Relaxed structures: amorphous SiO2/HfO2 with an oxide layer of 75% Ac and 25% Be

Each slab has the added oxide between SiO2 below and HfO2 above. Learned potentials melted, quenched and relaxed it. DFT then relaxed only its middle, for up to 12 steps.

A slab (Ac6Be2Hf24O107Si24), relaxed in r2SCAN:
163
Lattice="10.5 0 0 0 10.5 0 0 0 29" pbc="T T F"
O 8.038 7.598 5.242
O 1.297 8.131 5.327
O 9.515 9.741 5.264
O 1.614 5.299 5.444
O 1.598 0.231 5.491
O 8.597 4.931 5.627
O 2.584 2.646 5.741
O 6.602 9.758 5.72
Si 0.568 9.525 5.824
Si 8.099 9.102 5.871
O 4.185 0.449 6.202
O 0.085 3.268 6.239
Si 1.607 3.85 6.249
Si 8.619 6.443 6.205
Si 1.216 6.733 6.168
Si 2.69 1.112 6.324
O 10.165 6.702 6.607
Si 9.147 3.828 6.703
O 7.977 2.748 6.869
Si 5.559 10.349 6.86
O 2.138 6.81 7.503
O 8.351 9.051 7.483
O 0.426 9.484 7.451
O 6.371 1.012 7.607
O 7.773 6.522 7.578
O 2.039 4.202 7.767
O 2.243 1.185 7.893
O 9.152 0.88 8.069
Si 7.746 1.691 8.064
O 5.19 9.317 8.092
O 9.245 4.48 8.211
Si 9.56 9.828 8.239
Si 2.451 5.575 8.515
O 6.657 4.666 8.838
Si 8.066 5.465 8.759
O 4.051 5.562 8.761
O 6.182 7.273 9.357
Si 2.391 0.768 9.458
Si 5.459 5.796 9.497
Si 5.938 8.902 9.469
O 7.481 2.056 9.627
O 9.715 8.957 9.588
O 2.53 9.695 9.574
O 7.139 9.949 9.829
O 1.821 5.537 9.998
O 8.575 5.853 10.244
O 1.058 1.229 10.321
O 3.615 1.508 10.269
Be 3.416 8.954 10.468
Si 7.587 0.816 10.697
O 4.918 9.05 10.714
O 9.185 0.712 10.973
O 4.863 5.917 11.053
Si 9.627 8.654 11.139
Si 1.765 4.768 11.441
O 2.823 7.996 11.54
Si 0.16 0.752 11.57
O 2.378 3.314 11.605
Si 9.471 5.721 11.575
O 10.236 7.184 11.627
O 0.166 4.649 11.709
Si 3.383 2.041 11.808
O 0.443 9.556 11.774
O 8.307 8.793 12.008
O 6.875 0.928 12.09
Si 3.838 6.721 12.055
O 4.782 2.572 12.429
Be 1.823 8.87 12.409
O 2.6 5.711 12.503
O 2.768 0.871 12.759
O 8.548 5.507 12.877
O 0.179 1.315 13.077
Ac 5.802 9.607 13.125
O 4.598 7.306 13.319
Si 5.345 2.863 13.936
O 6.604 3.932 13.854
O 1.817 9.022 13.922
Ac 9.516 8.073 14.166
Si 7.869 4.876 14.263
Hf 1.426 0.5 14.524
O 5.846 1.465 14.69
O 4.154 3.567 14.741
O 7.475 9.059 14.83
O 8.872 3.94 15.108
O 7.624 6.294 15.056
Ac 2.877 6.902 15.265
O 10.254 10.132 15.329
Ac 8.438 1.413 15.425
O 1.789 4.766 15.533
O 3.144 1.033 15.612
O 5.009 9.05 15.674
O 0.224 7.154 15.897
O 0.721 1.99 15.993
Hf 2.693 3.123 16.054
Hf 6.623 7.718 16.192
O 5.016 6.31 16.259
Hf 4.872 0.308 16.484
Ac 10.328 5.033 16.959
O 6.779 0.652 17.099
O 4.104 3.459 17.454
O 2.283 7.119 17.644
O 7.912 8.648 17.616
O 6.933 3.604 17.663
Hf 5.491 4.967 17.667
O 6.981 6.376 17.727
Ac 0.232 8.713 17.758
O 1.768 0.155 17.911
O 1.676 3.392 17.911
Hf 0.493 1.717 18.172
O 9.37 0.418 18.305
O 4.538 10.009 18.271
O 9.563 3.167 18.532
O 9.703 6.741 18.803
Hf 7.483 10.389 18.813
O 4.272 5.346 19.253
Hf 7.83 3.361 19.398
Hf 3.077 3.48 19.409
Hf 7.884 7.041 19.364
Hf 3.061 0.115 19.47
Hf 2.794 6.766 19.478
O 4.077 1.826 19.602
O 7.062 1.611 19.873
O 1.546 1.76 19.925
O 1.722 5.211 19.934
O 7.089 5.191 19.943
O 2.003 8.697 19.894
O 6.96 8.762 19.961
O 2.939 3.466 21.586
O 8.191 3.465 21.59
O 2.941 6.965 21.583
O 8.193 6.964 21.589
O 2.941 10.466 21.584
O 8.191 10.465 21.588
O 0.411 3.466 21.781
O 5.661 3.463 21.78
O 0.412 6.966 21.78
O 5.665 6.964 21.78
O 0.413 10.465 21.777
O 5.663 10.466 21.781
Hf 1.527 1.717 22.067
Hf 6.779 1.716 22.073
Hf 1.526 5.217 22.067
Hf 6.778 5.213 22.071
Hf 1.528 8.716 22.065
Hf 6.779 8.715 22.07
Hf 4.19 3.463 23.171
Hf 9.441 3.465 23.174
Hf 4.191 6.964 23.167
Hf 9.442 6.965 23.173
Hf 4.191 10.464 23.17
Hf 9.444 10.464 23.171
O 2.896 1.717 23.542
O 8.148 1.717 23.548
O 2.895 5.22 23.541
O 8.146 5.216 23.547
O 2.897 8.718 23.54
O 8.147 8.718 23.546
O 0.089 1.714 23.594
O 5.338 1.714 23.597
O 0.089 5.216 23.595
O 5.336 5.213 23.593
O 0.09 8.715 23.593
O 5.338 8.713 23.593

A slab (Ac6Be2Hf24O107Si24), relaxed in r2SCAN:
163
Lattice="10.5 0 0 0 10.5 0 0 0 29" pbc="T T F"
O 6.117 7.909 5.141
O 3.55 8.438 5.079
O 8.722 7.001 5.312
O 0.806 8.001 5.274
O 2.307 5.9 5.521
O 5.354 0.035 5.739
Si 2.321 7.546 5.702
O 6.654 5.325 5.782
Si 4.986 8.916 5.766
Si 7.18 6.887 5.872
O 6.625 2.439 6.143
Si 10.06 7.42 6.178
O 7.717 10.283 6.607
Si 6.469 0.862 6.663
O 0.992 3.598 6.715
Si 6.401 3.985 6.724
Si 1.484 5.181 6.769
O 0.138 6.085 6.939
O 9.618 8.591 7.23
O 4.889 4.062 7.294
O 2.421 7.739 7.316
O 7.299 7.582 7.357
O 4.834 8.659 7.372
Si 8.091 9.01 7.595
O 7.447 4.266 7.923
Si 1.266 2.675 8.049
O 2.571 5.163 7.995
O 0.709 1.144 8.162
O 2.889 2.609 8.24
Si 3.432 8.661 8.166
O 2.777 10.134 8.159
O 6.251 1.048 8.288
Si 3.678 4.028 8.361
O 7.789 9.578 9.095
Si 1.581 0.183 9.18
O 0.866 3.42 9.405
Si 7.785 4.849 9.366
Si 6.693 0.193 9.601
O 9.368 4.912 9.566
O 3.526 7.888 9.588
O 4.372 4.268 9.785
O 7.323 6.356 9.771
O 0.606 9.514 9.784
O 7.145 3.736 10.347
O 5.464 9.932 10.356
O 2.19 0.967 10.478
Si 10.312 3.961 10.477
O 7.24 1.178 10.762
O 9.438 2.635 10.935
O 9.42 7.732 10.985
Si 7.941 7.051 11.122
Si 3.116 7.433 11.072
Si 7.869 2.582 11.246
Si 0.254 8.676 11.152
Si 3.99 4.436 11.328
O 1.589 7.767 11.447
O 3.215 5.86 11.479
O 6.868 8.135 11.611
O 0.41 4.722 11.698
O 3.003 3.237 11.795
Si 5.601 9.117 11.77
Si 2.391 1.659 11.961
O 4.221 8.196 12.016
O 7.86 5.822 12.216
O 5.302 4.548 12.269
O 0.156 9.642 12.45
Be 10.277 0.713 12.702
O 7.41 3.17 12.72
O 0.973 1.742 12.769
O 3.428 0.922 12.906
Si 6.828 4.734 12.887
O 8.787 0.862 13.065
O 5.73 9.906 13.136
Ac 1.402 4.938 13.754
Ac 5.439 1.741 13.99
O 10.43 6.804 14.156
O 6.735 5.088 14.423
Si 8.593 0.128 14.507
O 8.552 8.968 14.468
Hf 0.199 8.725 14.603
Ac 4.255 8.48 14.741
O 3.357 3.259 14.801
O 2.047 9.303 14.894
O 3.339 6.127 15.033
O 10.152 0.262 15.114
O 7.365 0.765 15.333
Ac 1.949 1.244 15.513
Ac 8.306 6.634 15.518
O 4.374 0.37 15.719
O 0.658 3.784 15.892
Hf 3.888 4.561 16.133
O 6.092 7.612 16.193
O 10.363 8.124 16.514
O 5.554 3.58 16.585
Ac 6.083 0.406 17.438
O 2.944 3.632 17.68
Hf 0.83 4.067 17.782
O 2.04 5.913 17.845
O 10.048 5.787 17.858
O 7.586 8.979 17.935
O 7.414 5.69 17.97
O 1.286 1.883 18.098
Hf 0.77 7.515 18.113
Hf 6.151 7.456 18.141
O 7.32 2.403 18.163
O 4.816 5.828 18.224
O 1.559 9.507 18.252
Hf 6.123 4.074 18.423
O 4.674 8.7 18.537
Be 0.853 0.5 18.815
O 4.128 0.755 18.954
O 9.791 0.433 19.177
O 9.783 3.739 19.215
Hf 2.996 2.315 19.397
Hf 3.234 5.532 19.473
Hf 8.785 5.684 19.475
Hf 3.132 9.47 19.507
Hf 8.625 2.133 19.589
O 9.874 7.646 19.575
Hf 8.592 9.28 19.587
O 4.548 3.739 19.668
O 2.337 7.47 19.905
O 7.348 0.429 20.038
O 1.893 4.089 20
O 7.276 7.437 20.004
O 1.876 0.594 20.12
O 7.41 4.097 20.077
O 3.21 2.268 21.667
O 8.459 2.265 21.666
O 3.211 5.756 21.666
O 8.459 5.762 21.665
O 3.213 9.257 21.661
O 8.465 9.259 21.665
O 0.68 2.26 21.856
O 5.93 2.262 21.86
O 0.681 5.759 21.857
O 5.932 5.76 21.862
O 0.685 9.26 21.864
O 5.936 9.258 21.854
Hf 1.797 0.512 22.146
Hf 7.048 0.512 22.142
Hf 1.8 4.011 22.148
Hf 7.049 4.011 22.148
Hf 1.8 7.509 22.144
Hf 7.052 7.509 22.147
Hf 4.465 9.257 23.245
Hf 4.462 2.26 23.253
Hf 9.711 2.26 23.25
Hf 4.462 5.758 23.253
Hf 9.713 5.759 23.251
Hf 9.712 9.259 23.253
O 3.165 0.512 23.617
O 8.413 0.514 23.618
O 3.167 4.017 23.626
O 8.417 4.017 23.623
O 3.169 7.511 23.616
O 8.419 7.512 23.623
O 0.356 0.512 23.675
O 5.607 0.507 23.667
O 0.36 4.008 23.674
O 5.611 4.007 23.677
O 0.362 7.507 23.674
O 5.612 7.512 23.674

A slab (Ac6Be2Hf24O107Si24), relaxed in r2SCAN:
163
Lattice="10.5 0 0 0 10.5 0 0 0 29" pbc="T T F"
O 10.174 3.996 5.067
O 0.719 6.55 5.135
O 10.313 9.225 5.228
O 7.575 3.194 5.369
O 2.319 4.42 5.445
O 6.128 1.006 5.545
O 9.475 1.37 5.458
O 4.923 3.544 5.72
Si 0.816 5 5.699
Si 9.132 2.937 5.775
Si 0.765 8.012 5.838
O 2.261 8.677 5.898
Si 6.217 2.586 6.046
O 4.152 6.164 5.988
Si 10.264 0.127 6.112
O 5.412 8.695 6.122
Si 3.755 4.588 6.218
O 3.888 0.28 6.298
O 1.303 0.606 6.328
Si 5.433 10.312 6.439
Si 2.505 10.096 6.701
Si 4.936 7.294 6.864
O 0.504 5.069 7.297
O 6.242 6.45 7.311
O 9.269 3.171 7.379
O 0.287 7.834 7.383
O 9.679 10.195 7.575
O 6.409 2.52 7.671
O 8.171 8.088 7.732
O 3.454 4.271 7.782
O 6.099 10.469 7.922
Si 9.619 8.668 8.133
Si 9.75 4.507 8.165
O 4.032 7.667 8.168
O 8.523 5.543 8.291
Si 7.463 6.754 8.304
O 2.544 9.824 8.293
Si 6.594 1.3 8.732
Si 3.396 8.758 9.193
O 8.069 1.535 9.42
Si 3.105 4.463 9.352
O 9.902 3.806 9.614
O 2.029 5.639 9.622
O 9.748 8.501 9.738
O 0.317 1.41 9.764
O 6.86 6.955 9.756
O 5.494 1.462 9.934
O 2.38 3.118 9.855
Si 9.448 2.268 9.966
O 4.572 9.496 10.059
O 4.399 4.819 10.288
O 2.432 8.098 10.285
O 2.829 0.743 10.527
Si 1.685 1.851 10.549
Si 4.403 0.465 10.733
Si 1.949 6.671 10.868
Si 7.137 6.341 11.242
O 7.353 4.774 11.302
Si 9.788 7.988 11.317
O 0.442 6.793 11.389
O 9.155 2.371 11.572
Si 4.497 5.45 11.834
O 8.368 7.284 11.768
O 5.645 6.647 11.969
O 1.236 2.096 12.106
O 3.009 6.189 12.051
O 4.803 0.714 12.245
Ac 6.548 2.701 12.197
O 10.211 9.129 12.321
Si 10.294 2.526 12.759
O 4.803 4.272 12.861
O 7.318 0.426 13.429
O 10.425 3.94 13.423
O 9.804 1.415 13.85
Ac 5.262 9.424 13.954
O 2.83 9.949 14.317
Si 8.216 1.242 14.476
O 7.554 2.724 14.547
Ac 0.407 9.599 14.528
Be 9.818 4.474 14.697
O 8.471 5.269 14.773
O 8.243 8.446 15.242
Ac 3.05 1.703 15.285
O 5.284 0.691 15.645
O 3.811 4.103 15.557
O 4.919 7.613 15.636
Ac 2.726 6.048 15.701
O 8.588 0.47 15.836
Hf 8.79 6.728 15.946
O 0.235 4.602 15.956
Ac 6.186 4.172 16.089
O 0.322 7.527 16.134
Be 8.009 9.618 16.198
O 1.056 0.747 16.301
O 7.088 6.357 17.062
O 7.012 9.467 17.382
Hf 5.572 7.746 17.508
Hf 5.633 0.727 17.631
O 3.984 1.975 17.581
O 6.731 2.405 17.58
O 4.254 6.171 17.698
O 9.376 2.568 17.791
O 4.4 9.461 17.793
Hf 0.055 4.262 17.925
O 9.416 6.095 17.873
O 9.78 9.488 17.921
Hf 0.214 0.979 18.046
O 1.523 5.719 18.2
Hf 0.244 7.684 18.198
O 1.382 2.843 18.372
O 1.956 8.028 19.032
O 1.84 0.482 19.151
Hf 3.09 2.353 19.291
Hf 7.944 2.525 19.259
O 6.981 4.346 19.286
Hf 3.163 6.1 19.337
O 6.982 7.766 19.307
Hf 8.14 9.517 19.296
O 6.97 0.655 19.363
Hf 7.988 5.999 19.39
Hf 3.244 9.544 19.402
O 4.343 0.772 19.85
O 9.463 0.786 19.797
O 3.828 4.221 19.756
O 9.534 4.335 19.785
O 9.535 7.736 19.846
O 4.315 7.735 19.864
O 3.057 2.514 21.465
O 8.308 2.516 21.47
O 3.048 6 21.468
O 8.298 6 21.47
O 3.055 9.504 21.467
O 8.307 9.504 21.468
O 0.331 2.506 21.66
O 5.582 2.509 21.662
O 0.325 6.002 21.664
O 5.574 6.008 21.669
O 0.331 9.501 21.656
O 5.577 9.505 21.663
Hf 9.718 0.753 21.95
Hf 4.467 0.759 21.951
Hf 4.461 4.257 21.955
Hf 9.708 4.253 21.956
Hf 4.461 7.756 21.955
Hf 9.713 7.752 21.952
Hf 1.799 2.505 23.048
Hf 1.798 9.501 23.047
Hf 7.048 9.505 23.049
Hf 7.05 2.508 23.052
Hf 1.794 6.001 23.052
Hf 7.045 6.006 23.055
O 3.089 0.757 23.416
O 8.341 0.758 23.416
O 3.085 4.254 23.426
O 8.335 4.257 23.431
O 3.086 7.753 23.423
O 8.338 7.754 23.421
O 0.65 0.751 23.475
O 5.901 0.757 23.478
O 0.643 4.252 23.482
O 5.894 4.257 23.484
O 0.646 7.754 23.48
O 5.896 7.76 23.485

A slab (Ac6Be2Hf24O107Si24), relaxed in r2SCAN:
163
Lattice="10.5 0 0 0 10.5 0 0 0 29" pbc="T T F"
O 3.506 0.895 5.015
O 6.03 0.002 5.142
O 8.492 1.073 5.243
O 0.724 1.404 5.165
O 3.828 8.836 5.454
Si 4.524 10.298 5.678
Si 2.151 1.126 5.898
Si 9.848 1.529 6.022
O 1.508 7.546 6.015
Si 7.138 0.727 6.088
O 4.62 3.964 6.127
O 7.426 4.479 6.071
O 1.972 4.996 6.224
O 9.909 5.659 6.305
O 9.697 3.078 6.429
Si 2.565 8.672 6.498
O 1.912 10.171 6.619
O 6.497 2.115 6.658
Si 6.124 3.7 6.73
Si 0.924 6.165 6.689
O 2.488 2.455 6.793
Si 3.104 3.962 6.794
Si 8.919 4.444 6.777
O 4.598 0.019 7.316
O 9.974 0.565 7.335
O 7.571 10.186 7.271
O 3.237 8.404 7.972
Si 8.942 10.105 8.153
O 6.092 4.233 8.273
O 3.309 4.565 8.259
O 0.801 6.593 8.258
O 8.658 4.427 8.395
O 9.435 8.549 8.388
Si 4.135 9.627 8.601
Si 10.466 7.586 9.243
O 3.219 0.286 9.319
Si 7.364 4.025 9.275
O 8.576 0.093 9.627
O 7.395 2.465 9.648
O 5.165 9.072 9.69
Si 3.288 4.532 9.87
O 1.255 8.241 10.02
O 2.96 2.971 10.284
O 2.341 5.721 10.435
O 9.661 6.813 10.429
Si 2.994 1.299 10.537
Si 8.087 1.322 10.553
O 7.233 4.903 10.624
O 4.681 4.804 10.74
Si 2.065 7.236 11.042
O 1.537 0.915 11.13
O 9.472 1.897 11.141
O 5.98 7.141 11.15
Si 5.017 8.442 11.207
Si 6.002 5.581 11.422
O 3.474 7.929 11.434
O 4.23 1.167 11.571
O 7.09 0.84 11.698
Si 0.305 1.562 11.98
Si 9.886 6.913 12.066
Be 5.564 0.503 12.244
O 0.854 3.062 12.314
O 1.025 7.09 12.286
O 5.525 9.424 12.349
O 9.049 8.093 12.717
O 9.462 5.484 12.765
Ac 4.298 3.283 12.878
O 5.929 5.236 13.011
O 10.431 0.632 13.248
O 2.294 4.845 13.698
Ac 8.057 9.938 13.698
O 5.686 1.285 13.751
Si 1.333 3.575 13.754
O 2.321 2.377 14.299
Si 9.365 5.029 14.315
O 10.492 3.831 14.655
O 7.979 4.354 14.795
O 4.612 3.897 15.188
Hf 6.118 5.377 15.198
Ac 1.212 0.12 15.335
Si 5.409 0.719 15.26
O 9.831 6.198 15.326
O 3.771 0.606 15.448
O 6.238 9.873 15.433
O 4.582 6.546 15.617
O 7.244 6.905 15.77
Be 8.752 7.223 15.75
O 9.187 8.703 15.846
Ac 2.206 6.03 15.957
O 9.187 0.886 16.089
Hf 3.526 2.525 16.169
O 1.808 8.386 16.229
O 5.671 1.878 16.417
O 1.589 2.402 16.714
Ac 9.088 3.221 17.03
Ac 5.389 8.234 17.232
Hf 8.995 9.907 17.331
O 6.783 4.527 17.6
O 3.503 4.394 17.793
O 0.518 4.751 17.871
O 0.476 10.14 17.875
O 7.176 9.679 18.029
O 3.606 9.804 18.041
O 3.747 2.025 18.159
O 3.175 7.012 18.225
Hf 1.949 8.621 18.243
Hf 5.719 2.865 18.349
O 7.507 1.939 18.488
Hf 1.809 3.167 18.614
O 8.687 6.616 18.739
O 10.42 2.284 18.847
O 0.683 7.49 19.227
O 5.581 6.728 19.275
Hf 7.215 5.562 19.436
Hf 3.859 5.609 19.466
Hf 10.414 5.76 19.506
Hf 3.76 0.497 19.64
Hf 7.033 0.32 19.674
Hf 0.377 0.597 19.724
O 5.464 1.633 19.91
O 9.021 10.175 19.873
O 2.088 1.743 20.017
O 5.423 4.255 19.957
O 8.861 4.437 20.104
O 1.979 4.665 20.063
O 1.983 9.719 20.092
O 5.4 9.653 20.125
O 0.202 0.375 21.736
O 3.697 0.373 21.74
O 7.201 0.374 21.742
O 0.203 5.624 21.732
O 3.688 5.625 21.733
O 7.193 5.624 21.728
O 0.203 3.098 21.935
O 3.7 3.097 21.933
O 7.205 3.099 21.93
O 0.197 8.349 21.928
O 3.696 8.349 21.934
O 7.198 8.348 21.925
Hf 1.951 4.215 22.221
Hf 5.45 4.214 22.214
Hf 8.954 4.213 22.217
Hf 1.946 9.466 22.221
Hf 5.448 9.466 22.224
Hf 8.948 9.466 22.22
Hf 0.202 1.627 23.324
Hf 3.702 1.628 23.324
Hf 7.203 1.631 23.324
Hf 0.196 6.88 23.317
Hf 3.694 6.876 23.318
Hf 7.195 6.878 23.313
O 1.949 0.335 23.696
O 5.451 0.336 23.697
O 8.956 0.335 23.694
O 5.454 2.778 23.744
O 1.947 5.586 23.694
O 5.444 5.585 23.683
O 8.947 5.588 23.684
O 1.943 8.028 23.747
O 5.448 8.025 23.746
O 8.944 8.028 23.745
O 1.953 2.777 23.751
O 8.952 2.778 23.751

A slab (Ac6Be2Hf24O107Si24), relaxed in r2SCAN:
163
Lattice="10.5 0 0 0 10.5 0 0 0 29" pbc="T T F"
O 4.682 3.587 5.139
O 3.889 1.062 5.223
O 5.248 6.187 5.217
O 7.399 4.626 5.251
O 4.439 8.883 5.313
O 2.062 2.992 5.576
Si 5.783 4.693 5.634
O 0.279 1.008 5.656
O 9.86 3.636 5.827
Si 3.622 2.554 5.862
O 8.658 9.953 5.912
O 9.553 6.292 5.985
Si 5.192 7.603 6.011
Si 4.602 10.347 6.02
Si 0.587 2.57 6.148
O 6.201 0.14 6.188
Si 8.778 4.847 6.151
O 6.732 8.081 6.288
O 0.325 8.695 6.423
Si 10.162 10.208 6.453
Si 7.301 9.563 6.691
Si 10.303 7.266 7.077
O 5.727 4.439 7.227
O 4.367 7.405 7.382
O 3.867 2.398 7.482
O 4.069 10.345 7.566
O 8.222 4.952 7.698
O 1.017 6.368 7.693
O 0.714 2.523 7.763
O 10.142 0.188 8.007
O 9.318 7.638 8.321
O 7.586 9.566 8.293
Si 6.739 4.906 8.384
Si 4.22 1.172 8.508
Si 10.347 1.604 8.774
O 8.836 2.194 8.896
Si 4.479 6.776 8.855
O 3.206 5.766 8.966
O 5.984 6.143 9.065
Si 8.833 8.963 9.136
O 5.656 1.272 9.201
Si 1.675 6.369 9.183
O 7.068 3.954 9.709
O 1.648 7.874 9.687
O 3.152 1.12 9.752
O 0.487 1.633 10.234
Si 8.131 2.799 10.229
O 0.898 5.377 10.232
O 4.394 7.652 10.182
O 3.38 3.728 10.632
O 9.183 9.381 10.552
Si 5.893 0.974 10.81
O 7.294 1.707 11.089
Si 3.31 2.226 11.07
Ac 2.827 9.198 11.098
O 5.673 9.957 11.157
O 9.282 3.204 11.321
O 4.74 1.739 11.684
Si 0.387 2.389 11.715
Ac 4.432 5.46 11.814
Si 0.887 5.484 11.873
O 2.082 1.815 12.047
O 0.786 3.888 12.439
O 2.243 6.211 12.415
O 10.143 6.326 12.461
Be 5.596 9.456 12.531
O 10.362 1.381 12.918
O 4.358 8.578 12.948
O 0.719 9.028 12.879
Be 0.108 7.562 13.271
O 6.283 5.009 13.367
O 6.72 9.768 13.521
Si 0.18 10.396 13.663
O 3.764 3.717 13.796
Ac 8.364 3.959 13.768
O 9.214 10.005 14.208
O 7.665 1.732 14.295
Si 7.727 0.165 14.439
O 1.366 0.225 14.715
Ac 1.931 2.685 14.841
O 0.495 7.229 14.799
Ac 2.76 8.218 14.81
Ac 6.492 7.671 14.939
Hf 5.052 4.518 15.032
O 8.641 6.248 14.961
O 4.412 6.331 15.069
O 0.224 4.568 15.544
Si 10.106 6.113 15.589
O 6.889 4.471 15.92
O 7.375 10.007 15.89
O 4.374 9.198 16.137
O 3.944 3.789 16.584
O 10.145 6.198 17.236
O 1.683 2.86 17.394
O 6.6 7.813 17.388
O 9.426 0.591 17.548
O 2.224 0.329 17.594
O 2.06 8.293 17.592
O 6.044 2.517 17.703
O 9.381 8.571 17.699
O 9.176 3.478 17.759
Hf 7.721 9.737 17.833
Hf 7.2 4.123 17.87
Hf 0.512 4.37 17.935
Hf 3.861 9.615 17.933
Hf 0.491 9.831 18.039
Si 3.924 4.374 18.093
O 2.618 5.389 18.156
O 5.777 10.157 18.286
O 5.287 5.263 18.373
O 7.743 5.816 19.023
Hf 2.208 1.796 19.085
Hf 6.082 7.08 19.094
Hf 9.346 7.073 19.052
Hf 9.28 1.889 19.158
Hf 2.113 7.081 19.185
Hf 5.869 1.426 19.284
O 4.085 7.993 19.349
O 7.735 0.578 19.44
O 3.909 0.715 19.428
O 3.79 3.345 19.376
O 0.467 5.871 19.443
O 0.519 0.66 19.52
O 0.534 3.206 19.638
O 0.555 8.448 19.639
O 7.521 3.098 19.707
O 7.621 8.359 19.665
O 2.294 2.022 21.287
O 5.793 2.022 21.287
O 9.288 2.023 21.29
O 2.304 7.272 21.283
O 5.805 7.271 21.288
O 9.299 7.274 21.284
O 2.298 4.551 21.481
O 5.8 4.551 21.483
O 9.299 4.551 21.482
O 2.296 9.801 21.477
O 5.798 9.8 21.484
O 9.297 9.804 21.481
Hf 0.547 3.438 21.77
Hf 4.048 3.438 21.768
Hf 7.547 3.436 21.771
Hf 0.546 8.689 21.763
Hf 4.047 8.687 21.767
Hf 7.548 8.687 21.77
Hf 2.294 0.773 22.87
Hf 5.794 0.775 22.872
Hf 9.294 0.774 22.874
Hf 2.301 6.025 22.869
Hf 5.802 6.024 22.873
Hf 9.301 6.024 22.871
O 0.539 2.069 23.244
O 4.043 2.072 23.244
O 7.537 2.069 23.247
O 0.55 7.32 23.236
O 4.052 7.323 23.244
O 7.553 7.32 23.246
O 0.551 4.878 23.297
O 4.049 4.881 23.293
O 7.551 4.877 23.298
O 0.546 10.126 23.294
O 4.042 10.129 23.293
O 7.546 10.127 23.298

A slab (Ac6Be2Hf24O107Si24), relaxed in r2SCAN:
163
Lattice="10.5 0 0 0 10.5 0 0 0 29" pbc="T T F"
O 6.337 0.711 5.127
O 6.951 3.549 5.057
O 4.456 2.57 5.428
O 8.089 6.135 5.383
O 9.718 8.455 5.44
Si 6.037 2.273 5.569
O 7.079 8.586 5.609
O 1.895 8.942 5.591
O 0.237 0.528 5.734
Si 7.242 4.876 6.03
Si 8.378 7.651 5.975
Si 0.393 9.435 6.033
Si 6.135 9.835 6.048
O 2.039 2.406 6.064
O 3.613 6.975 6.119
O 4.548 9.423 6.099
O 5.799 5.492 6.423
Si 3.227 8.515 6.446
Si 0.662 1.818 6.64
O 9.952 2.892 6.555
Si 3.451 2.865 6.683
O 3.433 4.455 6.966
Si 4.321 5.8 6.989
O 6.229 2.314 7.166
O 8.01 4.345 7.374
O 6.647 10.227 7.546
O 8.595 7.397 7.562
O 0.296 9.447 7.646
Si 8.977 3.139 7.838
O 2.76 8.645 8.02
O 3.767 2.085 8.101
Si 6.831 1.205 8.167
O 0.946 1.65 8.251
O 8.358 1.677 8.269
O 4.397 6.359 8.486
Si 1.286 8.733 8.708
O 0.512 7.299 8.884
Si 9.36 7.192 8.99
O 9.884 3.466 9.146
Si 4.359 1.582 9.514
O 6.006 1.608 9.519
Si 0.72 2.648 9.508
O 1.902 3.741 9.681
O 8.93 5.817 9.678
O 4.132 0.022 9.887
Si 4.867 6.445 10.028
O 8.778 8.332 9.963
O 1.147 9.612 10.05
O 6.428 6.23 10.323
O 4.512 7.955 10.522
O 6.619 9.669 10.649
O 3.92 2.6 10.74
O 3.958 5.284 10.712
O 0.704 1.636 10.816
Si 7.817 5.478 10.832
Si 4.993 9.469 10.847
Si 2.975 4.024 10.881
O 9.145 0.059 10.997
O 7.55 3.931 10.982
Si 0.28 0.034 11.074
Si 8.137 9.265 11.092
O 8.345 6.11 12.235
Ac 6.302 2.495 12.289
O 2.204 4.099 12.261
O 4.68 9.875 12.352
O 8.168 8.655 12.594
O 0.766 10.162 12.551
O 0.057 7.475 12.852
Si 8.95 7.302 13.182
Be 0.977 8.73 13.348
Ac 1.836 1.864 13.389
Be 4.049 8.988 13.388
O 2.603 8.396 13.481
O 5.248 4.178 13.591
O 4.261 1.845 14.025
O 10.415 3.394 13.977
O 7.497 1.546 14.101
Ac 1.097 5.492 14.163
Si 4.393 3.4 14.69
O 8.827 6.936 14.747
O 4.415 8.976 14.868
Hf 9.161 2.121 15.018
O 2.821 3.856 14.989
O 0.895 8.794 15.011
O 0.495 1.126 15.155
Si 2.743 8.631 15.208
Ac 5.577 0.582 15.773
O 2.691 7.135 15.927
O 4.996 3.079 16.151
O 8.477 3.491 16.178
O 2.659 9.969 16.237
O 8.912 0.516 16.417
Hf 0.395 10.102 16.444
Ac 8.205 6.787 17.267
Ac 2.888 3.304 17.583
O 1.254 5.365 17.71
O 9.537 8.943 17.685
O 4.129 1.136 17.841
O 1.272 0.994 17.877
O 6.719 1.462 17.909
O 6.628 4.966 17.896
Hf 2.613 6.886 17.945
O 6.817 8.957 17.853
Hf 7.829 3.311 18.022
O 1.446 8.661 17.991
Hf 8.228 10.473 18.329
O 3.947 5.524 18.427
O 4.038 8.342 18.386
Hf 2.94 10.128 18.446
O 9.218 4.61 18.557
O 9.134 1.907 18.761
Hf 5.407 1.536 19.537
Hf 5.519 4.951 19.534
Hf 0.279 5.221 19.505
O 9.553 6.923 19.469
Hf 5.675 8.705 19.529
Hf 0.316 1.446 19.616
O 4.325 3.214 19.555
Hf 0.14 8.546 19.556
O 1.222 3.315 19.867
O 1.644 6.87 19.949
O 9.581 10.24 19.868
O 4.356 10.309 19.937
O 6.831 3.286 19.991
O 6.409 6.843 19.953
O 6.893 10.368 20.032
O 1.648 10.295 20.074
O 0.392 1.575 21.677
O 5.641 1.575 21.684
O 0.392 5.076 21.678
O 5.641 5.075 21.684
O 0.393 8.574 21.679
O 5.642 8.574 21.683
O 2.919 1.57 21.879
O 8.167 1.57 21.879
O 2.919 5.07 21.877
O 8.168 5.071 21.878
O 2.921 8.57 21.875
O 8.17 8.569 21.879
Hf 1.807 3.32 22.162
Hf 7.056 3.32 22.168
Hf 1.807 6.82 22.161
Hf 7.056 6.82 22.168
Hf 1.808 10.32 22.163
Hf 7.057 10.319 22.168
Hf 4.392 1.569 23.268
Hf 9.645 1.57 23.263
Hf 4.391 5.069 23.268
Hf 9.644 5.07 23.264
Hf 4.392 8.569 23.266
Hf 9.645 8.568 23.265
O 0.439 3.321 23.634
O 5.688 3.322 23.642
O 0.44 6.823 23.636
O 5.688 6.823 23.641
O 0.439 10.324 23.635
O 5.688 10.322 23.64
O 3.247 3.321 23.69
O 8.499 3.32 23.69
O 3.246 6.82 23.689
O 8.499 6.819 23.692
O 3.247 10.32 23.69
O 8.499 10.32 23.691
